Relaxed structures from a DFT study of the C54 TiSi2(001) / 7.7 O atoms per nm² / bcc Mo(110) junction

They can include metastable forms and reference structures, such as a clean host or a free molecule. Learned potentials proposed many of the starting structures, and made any amorphous part.

The stack (Mo57O6Si44Ti22), relaxed in r2SCAN under constraints:
129
Lattice="8.2254 0 0 0.3277 9.4739 0 0 0 37" pbc="T T F"
Si 0.713 1.214 6.5
Si 3.481 1.155 6.5
Ti 6.21 1.184 6.507
Si 7.676 3.523 6.5
Ti 2.179 3.553 6.507
Si 4.908 3.582 6.5
Si 3.645 5.892 6.5
Ti 6.374 5.921 6.507
Si 0.877 5.951 6.5
Ti 2.343 8.29 6.507
Si 5.072 8.319 6.5
Si 7.84 8.26 6.5
Ti 0 0 8.623
Si 2.729 0.03 8.63
Si 1.466 2.339 8.63
Ti 4.195 2.368 8.623
Si 6.923 2.398 8.63
Ti 0.164 4.737 8.623
Si 5.661 4.707 8.63
Si 2.893 4.767 8.63
Si 1.63 7.076 8.63
Ti 4.359 7.105 8.623
Si 7.087 7.135 8.63
Si 5.824 9.444 8.63
Si 1.704 9.437 10.747
Ti 4.106 0.003 10.783
Si 6.845 0.051 10.781
Ti 0.098 2.38 10.776
Si 2.808 2.397 10.758
Si 5.575 2.369 10.818
Si 1.56 4.68 10.794
Ti 4.276 4.732 10.764
Si 7.002 4.755 10.805
Si 5.756 7.039 10.768
Si 2.959 7.115 10.786
Ti 8.469 7.068 10.809
Si 3.465 3.512 12.847
Ti 2.086 1.11 12.888
Si 4.847 1.245 12.91
Si 7.618 1.176 12.878
Si 4.958 5.978 12.893
Si 3.71 8.207 12.899
Si 0.975 8.302 12.874
Ti 6.392 8.29 12.885
Si 0.845 3.537 12.999
Ti 6.257 3.606 13.033
Si 7.836 5.814 12.981
Ti 2.301 5.907 12.979
Si 7.824 8.214 14.841
O 2.015 0.921 14.97
Si 0.99 2.282 15.01
O 6.121 3.956 14.969
Si 4.9 8.501 14.997
Ti 6.253 1.059 15.075
Ti 6.423 5.924 15.135
Ti 2.278 8.379 15.12
Si 0.833 6.118 15.201
Si 3.805 6.368 15.244
Ti 4.109 3.909 15.294
O 7.847 2.1 15.889
O 4.903 2.159 16.026
O 2.186 2.965 16.085
Ti 3.448 1.01 16.544
Ti 6.42 3.405 16.88
Mo 8.211 7.856 17.204
Si 8.067 5.237 17.333
Mo 2.283 6.019 17.286
Si 5.896 6.586 17.528
Si 6.049 9.072 17.544
Si 0.97 0.376 17.639
Si 1.708 3.596 17.64
Si 3.173 8.288 17.606
Si 4.342 4.614 17.76
O 6.756 2.137 18.289
Mo 8.082 3.333 19.407
Mo 7.335 0.562 19.458
Mo 2.108 1.553 19.48
Mo 5.107 2.483 19.509
Mo 3.834 6.669 19.535
Mo 4.577 9.332 19.522
Mo 5.969 5.027 19.637
Mo 0.776 5.827 19.64
Mo 1.606 8.306 19.64
Mo 2.921 4.109 19.712
Mo 6.843 7.539 19.673
Mo 5.816 0.256 21.726
Mo 0.588 1.109 21.695
Mo 6.63 2.798 21.74
Mo 3.616 1.942 21.772
Mo 1.417 3.657 21.799
Mo 4.464 4.545 21.814
Mo 7.494 5.387 21.814
Mo 2.286 6.258 21.81
Mo 5.283 7.146 21.811
Mo 8.324 7.982 21.817
Mo 3.126 8.854 21.781
Mo 7.317 0.666 23.982
Mo 2.116 1.518 23.984
Mo 5.139 2.376 23.98
Mo 8.153 3.231 23.992
Mo 2.945 4.098 24.004
Mo 5.975 4.958 23.991
Mo 0.766 5.827 24.007
Mo 3.791 6.695 24.003
Mo 6.803 7.562 23.994
Mo 1.604 8.422 23.99
Mo 4.625 9.283 23.996
Mo 5.806 0.231 26.214
Mo 0.601 1.092 26.214
Mo 3.622 1.954 26.214
Mo 6.643 2.815 26.214
Mo 1.439 3.676 26.214
Mo 4.459 4.537 26.214
Mo 7.48 5.399 26.214
Mo 2.276 6.26 26.214
Mo 5.297 7.121 26.214
Mo 8.317 7.982 26.214
Mo 3.113 8.844 26.214
Mo 7.316 0.662 28.431
Mo 2.112 1.523 28.431
Mo 5.133 2.384 28.431
Mo 8.154 3.245 28.431
Mo 2.949 4.107 28.431
Mo 5.97 4.968 28.431
Mo 0.765 5.829 28.431
Mo 3.786 6.691 28.431
Mo 6.807 7.552 28.431
Mo 1.602 8.413 28.431
Mo 4.623 9.274 28.431

The stack (Mo57O6Si44Ti22), relaxed in r2SCAN under constraints:
129
Lattice="8.2254 0 0 0.3277 9.4739 0 0 0 37" pbc="T T F"
Si 0.713 1.214 6.5
Si 3.481 1.155 6.5
Ti 6.21 1.184 6.507
Si 7.676 3.523 6.5
Ti 2.179 3.553 6.507
Si 4.908 3.582 6.5
Si 3.645 5.892 6.5
Ti 6.374 5.921 6.507
Si 0.877 5.951 6.5
Ti 2.343 8.29 6.507
Si 5.072 8.319 6.5
Si 7.84 8.26 6.5
Ti 0 0 8.623
Si 2.729 0.03 8.63
Si 1.466 2.339 8.63
Ti 4.195 2.368 8.623
Si 6.923 2.398 8.63
Ti 0.164 4.737 8.623
Si 5.661 4.707 8.63
Si 2.893 4.767 8.63
Si 1.63 7.076 8.63
Ti 4.359 7.105 8.623
Si 7.087 7.135 8.63
Si 5.824 9.444 8.63
Si 2.818 2.42 10.74
Si 1.596 4.764 10.715
Si 1.692 9.409 10.738
Ti 4.091 0.001 10.774
Ti 0.102 2.374 10.792
Ti 4.296 4.737 10.778
Si 5.75 7.024 10.796
Si 2.975 7.129 10.792
Ti 8.463 7.083 10.811
Si 7.148 9.47 10.754
Si 5.588 2.359 10.853
Si 7.012 4.756 10.851
Ti 2.122 1.107 12.838
Si 7.404 1.134 12.797
Si 1.039 3.65 12.793
Si 4.78 1.205 12.919
Si 3.525 3.497 12.87
Si 3.711 8.233 12.932
Si 0.966 8.286 12.886
Ti 6.396 8.276 12.926
Ti 2.299 5.937 12.963
Si 7.837 5.897 13.025
Si 4.938 5.955 12.965
Ti 6.337 3.589 13.154
O 0.443 3.387 14.348
O 1.645 1.001 14.726
Si 7.833 8.18 14.935
Ti 6.131 0.976 15.093
O 6.132 3.978 15.099
Si 4.852 8.479 15.073
Si 3.69 6.388 15.249
Ti 2.242 8.498 15.21
Ti 4.174 3.965 15.321
Ti 6.398 5.936 15.255
Si 0.882 6.121 15.302
Si 0.876 2.245 15.392
O 4.78 2.174 15.904
O 7.696 1.889 16.087
O 2.128 2.833 16.303
Ti 6.352 3.101 17.007
Ti 3.747 1.111 17.151
Mo 8.237 7.767 17.327
Mo 2.285 5.986 17.396
Si 7.957 5.138 17.535
Si 1.139 0.264 17.732
Si 5.801 6.92 17.664
Si 3.42 8.186 17.675
Si 6.061 0.085 17.767
Si 1.723 3.595 17.791
Si 4.463 4.663 17.755
Mo 5.336 2.186 19.529
Mo 8.318 3.071 19.598
Mo 6.194 4.764 19.632
Mo 4.05 6.488 19.618
Mo 7.567 0.474 19.673
Mo 2.316 1.329 19.661
Mo 3.144 3.903 19.738
Mo 0.968 5.64 19.741
Mo 1.826 8.142 19.702
Mo 4.825 9.079 19.675
Mo 7.056 7.364 19.763
Mo 6.866 2.628 21.85
Mo 6.048 0.056 21.864
Mo 0.848 0.909 21.861
Mo 3.873 1.75 21.851
Mo 1.662 3.475 21.881
Mo 4.704 4.344 21.866
Mo 7.708 5.204 21.899
Mo 2.513 6.065 21.889
Mo 5.524 6.931 21.902
Mo 0.329 7.793 21.914
Mo 3.353 8.647 21.895
Mo 7.556 0.477 24.089
Mo 2.353 1.336 24.081
Mo 5.373 2.195 24.075
Mo 0.159 3.048 24.085
Mo 3.185 3.908 24.086
Mo 6.209 4.772 24.088
Mo 1.002 5.634 24.1
Mo 4.031 6.495 24.094
Mo 7.043 7.367 24.1
Mo 1.845 8.223 24.091
Mo 4.859 9.089 24.092
Mo 6.047 0.041 26.311
Mo 0.842 0.903 26.311
Mo 3.863 1.764 26.311
Mo 6.884 2.625 26.311
Mo 1.68 3.486 26.311
Mo 4.7 4.348 26.311
Mo 7.721 5.209 26.311
Mo 2.517 6.07 26.311
Mo 5.538 6.931 26.311
Mo 0.333 7.793 26.311
Mo 3.354 8.654 26.311
Mo 7.557 0.472 28.527
Mo 2.353 1.333 28.527
Mo 5.374 2.195 28.527
Mo 0.169 3.056 28.527
Mo 3.19 3.917 28.527
Mo 6.211 4.778 28.527
Mo 1.006 5.64 28.527
Mo 4.027 6.501 28.527
Mo 7.048 7.362 28.527
Mo 1.843 8.223 28.527
Mo 4.864 9.085 28.527

The stack (Mo58O6Si44Ti22), relaxed in r2SCAN under constraints:
130
Lattice="8.2254 0 0 0.3277 9.4739 0 0 0 37" pbc="T T F"
Si 0.713 1.214 6.5
Si 3.481 1.155 6.5
Ti 6.21 1.184 6.507
Si 7.676 3.523 6.5
Ti 2.179 3.553 6.507
Si 4.908 3.582 6.5
Si 3.645 5.892 6.5
Ti 6.374 5.921 6.507
Si 0.877 5.951 6.5
Ti 2.343 8.29 6.507
Si 5.072 8.319 6.5
Si 7.84 8.26 6.5
Ti 0 0 8.623
Si 2.729 0.03 8.63
Si 1.466 2.339 8.63
Ti 4.195 2.368 8.623
Si 6.923 2.398 8.63
Ti 0.164 4.737 8.623
Si 5.661 4.707 8.63
Si 2.893 4.767 8.63
Si 1.63 7.076 8.63
Ti 4.359 7.105 8.623
Si 7.087 7.135 8.63
Si 5.824 9.444 8.63
Si 2.768 2.386 10.742
Ti 4.29 4.732 10.735
Si 5.745 7.028 10.743
Si 1.716 9.417 10.742
Ti 4.123 0.005 10.769
Si 6.851 0.063 10.772
Si 5.59 2.342 10.83
Ti 0.082 2.358 10.812
Si 1.555 4.686 10.838
Si 7.003 4.752 10.84
Si 2.954 7.085 10.773
Ti 8.466 7.077 10.816
Si 3.741 3.326 12.735
Si 3.674 8.229 12.834
Ti 6.482 8.233 12.804
Ti 2.094 1.105 12.877
Si 5.013 5.992 12.894
Si 0.988 8.319 12.865
Si 4.829 1.142 12.989
Si 7.454 1.183 12.974
Si 7.882 5.769 12.992
Si 0.531 3.401 13.083
Ti 6.218 3.638 13.099
Ti 2.36 5.919 13.052
O 2.753 4.079 13.903
Si 4.981 8.566 14.71
O 1.884 1.091 14.89
Si 7.849 8.409 14.857
Si 0.983 2.431 15.149
O 6.191 4.063 15.136
Ti 2.311 8.572 15.072
Ti 4.226 4.123 15.211
Ti 6.442 6.082 15.198
Si 0.815 6.382 15.305
Ti 6.129 1.04 15.358
Si 3.853 6.509 15.589
O 4.668 2.315 15.854
O 7.933 2.066 16.205
O 2.029 3.146 16.29
Mo 4.716 8.348 17.048
Ti 6.229 3.287 17.092
Si 8.04 5.423 17.306
Mo 8.026 8.261 17.325
Ti 3.513 1.892 17.355
Mo 2.183 6.439 17.493
Si 0.202 1.146 17.742
Si 5.959 6.442 17.734
Si 1.53 3.906 17.774
Si 4.173 4.712 17.846
Si 2.476 9.061 17.765
Si 5.794 0.654 17.901
Mo 1.853 1.708 19.649
Mo 4.906 2.594 19.642
Mo 7.954 3.509 19.604
Mo 4.032 0.043 19.743
Mo 0.521 6.07 19.718
Mo 3.61 6.945 19.653
Mo 6.534 7.832 19.732
Mo 2.736 4.327 19.811
Mo 5.752 5.126 19.802
Mo 1.298 8.58 19.822
Mo 7.131 0.912 19.85
Mo 0.395 1.326 21.95
Mo 3.4 2.181 21.932
Mo 6.417 3.033 21.938
Mo 1.191 3.896 21.919
Mo 7.256 5.624 21.945
Mo 2.042 6.474 21.932
Mo 5.053 7.34 21.945
Mo 2.882 9.06 21.949
Mo 5.563 0.466 21.954
Mo 4.232 4.756 21.951
Mo 8.069 8.195 21.974
Mo 1.883 1.746 24.148
Mo 7.918 3.463 24.149
Mo 4.058 0.023 24.154
Mo 7.083 0.884 24.164
Mo 4.9 2.607 24.151
Mo 2.712 4.329 24.155
Mo 5.739 5.184 24.156
Mo 0.531 6.046 24.155
Mo 3.552 6.912 24.152
Mo 6.563 7.774 24.153
Mo 1.37 8.629 24.156
Mo 5.571 0.45 26.376
Mo 0.367 1.311 26.376
Mo 3.388 2.172 26.376
Mo 6.408 3.034 26.376
Mo 1.204 3.895 26.376
Mo 4.225 4.756 26.376
Mo 7.246 5.617 26.376
Mo 2.041 6.479 26.376
Mo 5.062 7.34 26.376
Mo 8.083 8.201 26.376
Mo 2.878 9.062 26.376
Mo 4.061 0.019 28.593
Mo 7.082 0.88 28.593
Mo 1.877 1.742 28.593
Mo 4.898 2.603 28.593
Mo 7.919 3.464 28.593
Mo 2.714 4.325 28.593
Mo 5.735 5.187 28.593
Mo 0.531 6.048 28.593
Mo 3.551 6.909 28.593
Mo 6.572 7.771 28.593
Mo 1.368 8.632 28.593

The stack (Mo57O6Si44Ti22), relaxed in r2SCAN under constraints:
129
Lattice="8.2254 0 0 0.3277 9.4739 0 0 0 37" pbc="T T F"
Si 0.713 1.214 6.5
Si 3.481 1.155 6.5
Ti 6.21 1.184 6.507
Si 7.676 3.523 6.5
Ti 2.179 3.553 6.507
Si 4.908 3.582 6.5
Si 3.645 5.892 6.5
Ti 6.374 5.921 6.507
Si 0.877 5.951 6.5
Ti 2.343 8.29 6.507
Si 5.072 8.319 6.5
Si 7.84 8.26 6.5
Ti 0 0 8.623
Si 2.729 0.03 8.63
Si 1.466 2.339 8.63
Ti 4.195 2.368 8.623
Si 6.923 2.398 8.63
Ti 0.164 4.737 8.623
Si 5.661 4.707 8.63
Si 2.893 4.767 8.63
Si 1.63 7.076 8.63
Ti 4.359 7.105 8.623
Si 7.087 7.135 8.63
Si 5.824 9.444 8.63
Si 2.776 2.374 10.73
Ti 4.294 4.751 10.747
Ti 4.109 0.002 10.784
Si 6.846 0.049 10.789
Ti 0.081 2.36 10.756
Si 5.586 2.36 10.809
Si 1.548 4.688 10.829
Si 7.009 4.772 10.833
Si 5.764 7.045 10.781
Ti 0.246 7.08 10.826
Si 2.966 7.114 10.774
Si 1.706 9.415 10.753
Si 3.695 3.355 12.746
Ti 2.087 1.102 12.87
Si 4.85 1.205 12.912
Si 7.585 1.166 12.891
Si 5.008 6.027 12.925
Si 3.71 8.183 12.914
Si 0.992 8.312 12.908
Ti 6.42 8.287 12.904
Si 0.59 3.393 12.993
Si 7.876 5.797 13.012
Ti 2.348 5.9 12.977
Ti 6.239 3.627 13.061
O 2.791 4.19 13.938
Si 7.854 8.269 14.897
Si 4.874 8.663 14.94
O 2.046 1.013 14.966
Ti 6.235 1.073 15.117
Si 1.009 2.334 15.07
O 6.23 4.058 15.056
Ti 4.26 4.158 15.236
Ti 2.316 8.459 15.155
Ti 6.481 6.001 15.257
Si 0.844 6.21 15.343
O 4.786 2.324 15.779
Si 4.094 6.619 15.827
O 7.851 2.105 15.912
O 2.086 3.013 16.212
Ti 3.469 1.19 16.662
Ti 6.376 3.128 16.956
Mo 8.178 7.937 17.299
Mo 2.254 6.154 17.416
Si 7.906 5.285 17.517
Si 5.934 0.356 17.664
Si 0.908 0.523 17.721
Si 1.639 3.739 17.69
Si 5.79 7.015 17.66
Si 3.192 8.442 17.671
Si 4.411 4.665 17.751
Mo 5.203 2.423 19.468
Mo 8.222 3.275 19.539
Mo 7.429 0.693 19.616
Mo 2.217 1.531 19.561
Mo 6.085 4.987 19.605
Mo 3.94 6.682 19.586
Mo 4.691 9.305 19.553
Mo 3.019 4.111 19.7
Mo 0.85 5.843 19.71
Mo 6.943 7.592 19.741
Mo 1.69 8.348 19.679
Mo 5.92 0.275 21.814
Mo 0.727 1.119 21.795
Mo 3.745 1.959 21.791
Mo 6.741 2.835 21.793
Mo 1.534 3.68 21.835
Mo 4.586 4.55 21.825
Mo 2.403 6.276 21.845
Mo 5.397 7.153 21.848
Mo 3.234 8.866 21.839
Mo 7.593 5.411 21.857
Mo 8.432 8.006 21.871
Mo 7.432 0.691 24.035
Mo 2.234 1.547 24.028
Mo 5.251 2.407 24.026
Mo 8.265 3.256 24.034
Mo 3.063 4.119 24.039
Mo 6.087 4.984 24.036
Mo 3.908 6.708 24.045
Mo 6.918 7.58 24.05
Mo 1.726 8.438 24.041
Mo 4.739 9.304 24.038
Mo 0.879 5.847 24.052
Mo 5.926 0.255 26.26
Mo 0.722 1.116 26.26
Mo 3.742 1.977 26.26
Mo 6.763 2.839 26.26
Mo 1.559 3.7 26.26
Mo 4.58 4.561 26.26
Mo 7.6 5.422 26.26
Mo 2.396 6.284 26.26
Mo 5.417 7.145 26.26
Mo 8.438 8.006 26.26
Mo 3.233 8.867 26.26
Mo 7.437 0.685 28.477
Mo 2.232 1.547 28.477
Mo 5.253 2.408 28.477
Mo 8.274 3.269 28.477
Mo 3.069 4.131 28.477
Mo 6.09 4.992 28.477
Mo 0.885 5.853 28.477
Mo 3.906 6.714 28.477
Mo 6.927 7.576 28.477
Mo 1.723 8.437 28.477
Mo 4.743 9.298 28.477

The stack (Mo57O6Si44Ti22), relaxed in r2SCAN under constraints:
129
Lattice="8.2254 0 0 0.3277 9.4739 0 0 0 37" pbc="T T F"
Si 0.713 1.214 6.5
Si 3.481 1.155 6.5
Ti 6.21 1.184 6.507
Si 7.676 3.523 6.5
Ti 2.179 3.553 6.507
Si 4.908 3.582 6.5
Si 3.645 5.892 6.5
Ti 6.374 5.921 6.507
Si 0.877 5.951 6.5
Ti 2.343 8.29 6.507
Si 5.072 8.319 6.5
Si 7.84 8.26 6.5
Ti 0 0 8.623
Si 2.729 0.03 8.63
Si 1.466 2.339 8.63
Ti 4.195 2.368 8.623
Si 6.923 2.398 8.63
Ti 0.164 4.737 8.623
Si 5.661 4.707 8.63
Si 2.893 4.767 8.63
Si 1.63 7.076 8.63
Ti 4.359 7.105 8.623
Si 7.087 7.135 8.63
Si 5.824 9.444 8.63
Si 2.81 2.394 10.746
Si 1.702 9.423 10.742
Si 6.842 0.041 10.78
Ti 0.101 2.382 10.763
Si 5.588 2.393 10.796
Si 1.561 4.683 10.795
Ti 4.275 4.737 10.765
Si 7.005 4.763 10.822
Si 5.759 7.034 10.787
Si 2.958 7.113 10.797
Ti 8.462 7.063 10.831
Ti 4.428 9.461 10.776
Si 7.627 1.162 12.83
Si 4.875 1.256 12.826
Si 3.484 3.493 12.827
Ti 2.1 1.099 12.875
Si 4.942 5.963 12.939
Si 3.705 8.187 12.935
Si 0.976 8.309 12.898
Ti 6.374 8.296 12.911
Si 0.839 3.543 12.979
Ti 2.288 5.899 12.982
Ti 6.28 3.607 13.065
Si 7.833 5.819 13.058
O 2.122 0.982 14.931
Si 7.836 8.199 14.876
Ti 6.241 0.986 15.036
Si 1.07 2.307 14.985
O 6.223 4.019 15.036
Si 4.903 8.456 15.093
Ti 4.207 4.025 15.224
Si 3.671 6.402 15.21
Ti 2.254 8.463 15.157
Ti 6.355 6.005 15.277
Si 0.779 6.118 15.333
O 7.88 1.954 15.728
O 4.808 2.207 15.689
O 2.207 3.058 16.04
Ti 3.554 1.114 16.662
Ti 6.417 3.004 16.871
Mo 8.222 8.012 17.279
O 8.289 3.666 17.391
Mo 2.264 6.144 17.355
Si 7.864 5.433 17.524
Si 6.017 0.407 17.643
Si 1.784 3.718 17.557
Si 4.532 4.782 17.626
Si 5.739 7.196 17.578
Si 3.24 8.386 17.612
Si 0.998 0.545 17.685
Mo 5.268 2.437 19.407
Mo 2.29 1.569 19.517
Mo 3.994 6.693 19.511
Mo 4.746 9.325 19.511
Mo 7.501 0.718 19.596
Mo 8.263 3.275 19.606
Mo 3.074 4.131 19.602
Mo 6.144 5.015 19.561
Mo 1.745 8.374 19.643
Mo 0.898 5.874 19.654
Mo 6.99 7.608 19.674
Mo 3.803 1.986 21.747
Mo 6.8 2.861 21.749
Mo 5.973 0.29 21.768
Mo 0.788 1.135 21.772
Mo 1.593 3.705 21.781
Mo 4.636 4.574 21.772
Mo 7.643 5.443 21.808
Mo 2.457 6.301 21.799
Mo 5.453 7.168 21.802
Mo 8.486 8.031 21.828
Mo 3.291 8.886 21.791
Mo 7.482 0.718 23.992
Mo 2.286 1.571 23.983
Mo 5.299 2.427 23.986
Mo 8.321 3.281 23.992
Mo 3.121 4.142 23.992
Mo 6.142 5.002 23.991
Mo 0.939 5.866 24.006
Mo 3.965 6.729 23.996
Mo 6.971 7.601 24.005
Mo 1.779 8.456 23.998
Mo 4.788 9.325 23.993
Mo 5.979 0.276 26.216
Mo 0.774 1.137 26.216
Mo 3.795 1.998 26.216
Mo 6.816 2.859 26.216
Mo 1.612 3.721 26.216
Mo 4.632 4.582 26.216
Mo 7.653 5.443 26.216
Mo 2.449 6.305 26.216
Mo 5.47 7.166 26.216
Mo 8.49 8.027 26.216
Mo 3.286 8.888 26.216
Mo 7.489 0.706 28.432
Mo 2.285 1.568 28.432
Mo 5.306 2.429 28.432
Mo 8.327 3.29 28.432
Mo 3.122 4.151 28.432
Mo 6.143 5.013 28.432
Mo 0.938 5.874 28.432
Mo 3.959 6.735 28.432
Mo 6.98 7.596 28.432
Mo 1.775 8.458 28.432
Mo 4.796 9.319 28.432

The stack (Mo58O6Si44Ti22), relaxed in r2SCAN under constraints:
130
Lattice="8.2254 0 0 0.3277 9.4739 0 0 0 37" pbc="T T F"
Si 0.713 1.214 6.5
Si 3.481 1.155 6.5
Ti 6.21 1.184 6.507
Si 7.676 3.523 6.5
Ti 2.179 3.553 6.507
Si 4.908 3.582 6.5
Si 3.645 5.892 6.5
Ti 6.374 5.921 6.507
Si 0.877 5.951 6.5
Ti 2.343 8.29 6.507
Si 5.072 8.319 6.5
Si 7.84 8.26 6.5
Ti 0 0 8.623
Si 2.729 0.03 8.63
Si 1.466 2.339 8.63
Ti 4.195 2.368 8.623
Si 6.923 2.398 8.63
Ti 0.164 4.737 8.623
Si 5.661 4.707 8.63
Si 2.893 4.767 8.63
Si 1.63 7.076 8.63
Ti 4.359 7.105 8.623
Si 7.087 7.135 8.63
Si 5.824 9.444 8.63
Si 1.536 4.708 10.73
Si 2.971 7.133 10.749
Si 1.686 9.412 10.741
Ti 4.112 0.018 10.812
Si 6.839 0.062 10.802
Ti 0.086 2.352 10.783
Si 2.834 2.417 10.754
Si 5.596 2.38 10.79
Ti 4.28 4.724 10.787
Si 7.014 4.728 10.847
Si 5.754 7.033 10.805
Ti 8.464 7.084 10.793
Ti 2.189 1.092 12.818
Si 5.02 1.24 12.846
Si 1.062 3.466 12.846
Ti 2.214 5.93 12.844
Si 7.767 1.098 12.943
Si 3.468 3.508 12.879
Si 4.891 5.976 12.938
Si 7.68 5.977 12.944
Si 3.719 8.17 12.884
Si 0.929 8.284 12.937
Ti 6.45 8.27 12.999
Ti 6.224 3.561 13.127
O 0.38 3.658 14.443
O 2.65 0.855 14.724
Si 0.738 5.365 14.922
Si 6.487 0.608 14.95
O 5.671 3.809 14.989
Si 4.912 8.087 15.047
Si 3.309 5.967 15.076
Si 7.941 7.902 15.133
Ti 2.321 8.492 15.06
Ti 1.086 1.955 15.203
Ti 4.329 2.152 15.151
Ti 6.18 5.768 15.155
O 2.695 2.962 15.91
Mo 4.336 4.352 16.599
O 1.174 0.491 16.667
O 0.235 2.767 16.814
Mo 0.305 6.472 17.133
Mo 3.924 7.299 17.213
Ti 7.466 1.112 17.463
Si 4.193 0.274 17.72
Ti 2.286 2.169 17.665
Si 6.611 8.173 17.696
Si 2.375 5.135 17.778
Si 6.099 5.73 17.761
Si 1.754 8.652 17.79
Si 5.219 2.477 17.922
Si 8.264 4.028 17.905
Mo 4.438 4.901 19.547
Mo 5.851 0.569 19.739
Mo 8.328 8.36 19.723
Mo 6.742 3.161 19.818
Mo 7.507 5.765 19.831
Mo 2.239 6.685 19.755
Mo 5.284 7.469 19.791
Mo 3.148 9.209 19.793
Mo 0.652 1.431 19.854
Mo 3.687 2.292 19.909
Mo 1.499 4.008 19.912
Mo 4.341 0.135 22.012
Mo 7.348 0.998 22.013
Mo 2.137 1.864 22.043
Mo 5.17 2.741 22.011
Mo 8.184 3.608 22.029
Mo 3.007 4.473 22.007
Mo 5.984 5.321 21.98
Mo 0.79 6.186 22.022
Mo 3.827 7.024 21.981
Mo 6.843 7.9 21.985
Mo 1.635 8.753 22.003
Mo 5.844 0.578 24.213
Mo 0.635 1.438 24.221
Mo 3.655 2.306 24.22
Mo 6.673 3.168 24.215
Mo 1.476 4.029 24.226
Mo 4.495 4.895 24.209
Mo 7.508 5.753 24.214
Mo 2.309 6.612 24.213
Mo 5.333 7.464 24.212
Mo 8.348 8.332 24.217
Mo 3.154 9.182 24.22
Mo 4.331 0.15 26.439
Mo 7.352 1.012 26.439
Mo 2.147 1.873 26.439
Mo 5.168 2.734 26.439
Mo 8.189 3.595 26.439
Mo 2.985 4.457 26.439
Mo 6.005 5.318 26.439
Mo 0.801 6.179 26.439
Mo 3.822 7.04 26.439
Mo 6.843 7.902 26.439
Mo 1.638 8.763 26.439
Mo 5.841 0.581 28.656
Mo 0.637 1.442 28.656
Mo 3.658 2.303 28.656
Mo 6.679 3.165 28.656
Mo 1.474 4.026 28.656
Mo 4.495 4.887 28.656
Mo 7.516 5.749 28.656
Mo 2.311 6.61 28.656
Mo 5.332 7.471 28.656
Mo 8.353 8.332 28.656
Mo 3.148 9.194 28.656

The stack (Mo58O6Si44Ti22), relaxed in r2SCAN under constraints:
130
Lattice="8.2254 0 0 0.3277 9.4739 0 0 0 37" pbc="T T F"
Si 0.713 1.214 6.5
Si 3.481 1.155 6.5
Ti 6.21 1.184 6.507
Si 7.676 3.523 6.5
Ti 2.179 3.553 6.507
Si 4.908 3.582 6.5
Si 3.645 5.892 6.5
Ti 6.374 5.921 6.507
Si 0.877 5.951 6.5
Ti 2.343 8.29 6.507
Si 5.072 8.319 6.5
Si 7.84 8.26 6.5
Ti 0 0 8.623
Si 2.729 0.03 8.63
Si 1.466 2.339 8.63
Ti 4.195 2.368 8.623
Si 6.923 2.398 8.63
Ti 0.164 4.737 8.623
Si 5.661 4.707 8.63
Si 2.893 4.767 8.63
Si 1.63 7.076 8.63
Ti 4.359 7.105 8.623
Si 7.087 7.135 8.63
Si 5.824 9.444 8.63
Si 5.649 2.445 10.731
Si 2.921 7.058 10.742
Si 1.702 9.389 10.75
Si 6.83 0.014 10.773
Ti 0.123 2.385 10.797
Si 2.814 2.418 10.773
Si 1.569 4.676 10.795
Ti 4.28 4.74 10.781
Si 7.008 4.783 10.822
Si 5.743 7.043 10.798
Ti 8.46 7.067 10.824
Ti 4.432 9.472 10.782
Si 7.536 1.153 12.81
Si 4.843 1.498 12.775
Si 3.648 8.018 12.795
Ti 2.144 1.066 12.906
Si 3.454 3.577 12.9
Si 0.944 8.277 12.913
Ti 6.401 8.327 12.928
Si 7.891 5.784 13.012
Ti 2.319 5.897 13.027
Si 5.005 5.948 12.963
Si 0.865 3.527 13.089
Ti 6.274 3.598 13.054
Si 4.096 0.049 14.315
O 1.514 0.894 14.816
Ti 6.229 1.28 15.006
Si 7.859 8.103 14.975
O 6.1 3.838 15.052
Si 0.925 2.37 15.162
Ti 6.571 5.743 15.221
Si 3.899 6.368 15.293
Ti 2.311 8.445 15.328
Ti 4.09 3.856 15.416
Si 1.014 6.067 15.357
Mo 5.556 8.233 15.902
O 7.779 2.096 16.015
O 4.87 2.167 16.18
O 2.183 2.851 16.231
Ti 6.428 3.31 17.046
Ti 3.68 1.052 17.268
Mo 8.254 7.707 17.395
Si 8.111 5.133 17.5
Mo 2.307 5.998 17.538
Si 1.309 0.087 17.724
Si 5.942 6.566 17.742
Si 3.741 8.051 17.698
Si 1.78 3.53 17.799
Si 4.381 4.576 17.923
Si 6.214 9.123 18.001
O 6.875 2.075 18.488
Mo 8.17 3.254 19.594
Mo 7.465 0.518 19.729
Mo 2.162 1.468 19.722
Mo 5.214 2.405 19.718
Mo 6.035 4.969 19.823
Mo 0.863 5.76 19.84
Mo 3.892 6.606 19.796
Mo 1.707 8.257 19.839
Mo 2.998 4.017 19.898
Mo 6.945 7.466 19.917
Mo 4.655 9.276 19.861
Mo 0.695 1.05 21.945
Mo 5.931 0.192 21.976
Mo 3.715 1.887 22.012
Mo 6.738 2.739 21.969
Mo 1.521 3.596 22.02
Mo 4.565 4.469 22.023
Mo 7.589 5.316 22.023
Mo 2.385 6.177 22.03
Mo 5.385 7.071 22.049
Mo 8.439 7.904 22.039
Mo 3.21 8.782 22.036
Mo 7.426 0.592 24.21
Mo 2.216 1.455 24.218
Mo 5.241 2.311 24.21
Mo 8.253 3.165 24.219
Mo 3.047 4.029 24.233
Mo 6.077 4.888 24.218
Mo 0.865 5.756 24.235
Mo 3.891 6.616 24.235
Mo 6.909 7.487 24.225
Mo 1.709 8.351 24.219
Mo 4.726 9.212 24.23
Mo 5.912 0.159 26.443
Mo 0.707 1.02 26.443
Mo 3.728 1.881 26.443
Mo 6.749 2.743 26.443
Mo 1.545 3.604 26.443
Mo 4.565 4.465 26.443
Mo 7.586 5.326 26.443
Mo 2.382 6.188 26.443
Mo 5.403 7.049 26.443
Mo 8.423 7.91 26.443
Mo 3.219 8.772 26.443
Mo 7.422 0.59 28.66
Mo 2.218 1.451 28.66
Mo 5.239 2.312 28.66
Mo 8.26 3.173 28.66
Mo 3.055 4.035 28.66
Mo 6.076 4.896 28.66
Mo 0.871 5.757 28.66
Mo 3.892 6.618 28.66
Mo 6.913 7.48 28.66
Mo 1.708 8.341 28.66
Mo 4.729 9.202 28.66
